Relaxed structures from a DFT study of these cases:
- the reaction Si* + F* + HNMe2(g) → Si(NMe2)* + HF(g) at a top Si atom (originally bonded to 3 O and 1 F) on α-cristobalite SiO2(101) with 4.9 F per nm²
- the reaction Si* + F* + Ga(NMe2)3(g) → Si(NMe2)* + GaF(NMe2)2(g) at a top Si atom (originally bonded to 3 O and 1 F) on α-cristobalite SiO2(101) with 4.9 F per nm²
- a top Si atom (originally bonded to 3 O and 1 F) carrying 1 NMe2 (the surface has 1 F fewer) on α-cristobalite SiO2(101) with 4.9 F per nm²

They can include metastable forms and reference structures, such as a clean host or a free molecule. Learned potentials proposed many of the starting structures, and made any amorphous part.

A slab (C2F7H14NO56Si32), relaxed in r2SCAN+rVV10 with the first 40 atoms held:
112
Lattice="12.8567 0 0 -2.0524 12.6918 0 0 0 27.5" pbc="T T F"
H 7.08 2.814 6
H 3.353 5.987 6
H -0.375 9.16 6
H 8.755 12.333 6
H 1.73 0.184 6.474
H 10.859 3.357 6.474
H 7.132 6.53 6.474
H 3.405 9.703 6.474
O 5.86 1.102 7.332
O 2.133 4.275 7.332
O 11.262 7.448 7.332
O 7.535 10.621 7.332
Si 6.589 2.542 7.355
Si 2.862 5.715 7.355
Si -0.866 8.888 7.355
Si 8.264 12.061 7.355
Si 2.254 0.295 7.843
O 9.267 0.518 7.773
Si 11.383 3.467 7.843
O 5.539 3.691 7.773
Si 7.656 6.64 7.843
O 1.812 6.864 7.773
Si 3.929 9.813 7.843
O 10.941 10.037 7.773
O 0 2.816 7.898
O 9.129 5.989 7.898
O 5.402 9.162 7.898
O 1.675 12.335 7.898
Si 5.232 0.017 8.345
O 2.383 1.84 8.29
Si 1.505 3.19 8.345
O 11.512 5.013 8.29
Si 10.634 6.363 8.345
O 7.785 8.186 8.29
Si 6.907 9.536 8.345
O 4.058 11.358 8.29
O 7.806 2.577 8.414
O 4.078 5.75 8.414
O 0.351 8.923 8.414
O 9.481 12.096 8.414
Si 9.104 1.72 8.844
Si 5.375 4.889 8.849
Si 1.65 8.064 8.844
Si 10.779 11.238 8.844
O 10.408 2.675 8.867
O 6.68 5.846 8.865
O 2.953 9.021 8.866
O -0.774 12.193 8.866
O 5.244 0.659 9.829
O 1.535 3.831 9.824
O 10.67 6.991 9.835
O 6.944 10.163 9.834
O 8.909 1.123 10.33
O 5.173 4.291 10.332
O 1.453 7.469 10.33
O 10.582 10.645 10.332
Si 4.731 0.4 11.337
Si 1.029 3.566 11.33
O 9.397 5.272 11.327
Si 10.129 6.71 11.327
O 5.685 8.433 11.329
Si 6.411 9.875 11.329
O 0.315 2.116 11.363
O 1.958 11.643 11.357
O -0.045 4.702 11.738
O 9.082 7.862 11.746
O 11.031 0.634 11.841
Si 9.55 1.271 11.808
O 3.703 1.534 11.815
Si 5.792 4.42 11.823
Si 2.081 7.622 11.813
Si -1.644 10.791 11.813
O 5.358 11.018 11.755
O 7.275 3.775 11.854
O 3.551 6.962 11.871
O -0.169 10.137 11.858
O 9.675 2.821 12.242
O 5.946 5.978 12.237
O 2.229 9.176 12.227
O -1.498 12.34 12.246
O 5.996 0.435 12.344
Si 12.53 0.99 12.311
Si 8.772 4.151 12.299
Si 5.06 7.315 12.305
Si 1.333 10.507 12.305
O 2.262 3.664 12.353
O 11.347 6.759 12.385
O 7.634 9.932 12.38
O 8.598 0.467 12.829
Si -0.202 5.913 12.791
O 1.1 6.856 12.835
Si 8.933 9.077 12.798
O 10.244 10.008 12.833
Si 5.218 12.253 12.783
Si 3.487 2.742 12.895
O 4.844 3.645 12.856
F 12.511 1.522 13.792
F 8.787 4.709 13.77
F 5.083 7.876 13.775
F 1.336 11.031 13.79
F -0.401 5.328 14.235
F 8.721 8.503 14.241
F 4.969 11.708 14.235
H 4.67 0.771 14.445
N 3.096 2.177 14.424
H 1.529 3.545 14.77
C 3.965 1.243 15.127
C 2.154 2.84 15.315
H 3.373 0.45 15.593
H 1.496 2.101 15.781
H 4.54 1.751 15.911
H 2.676 3.384 16.112
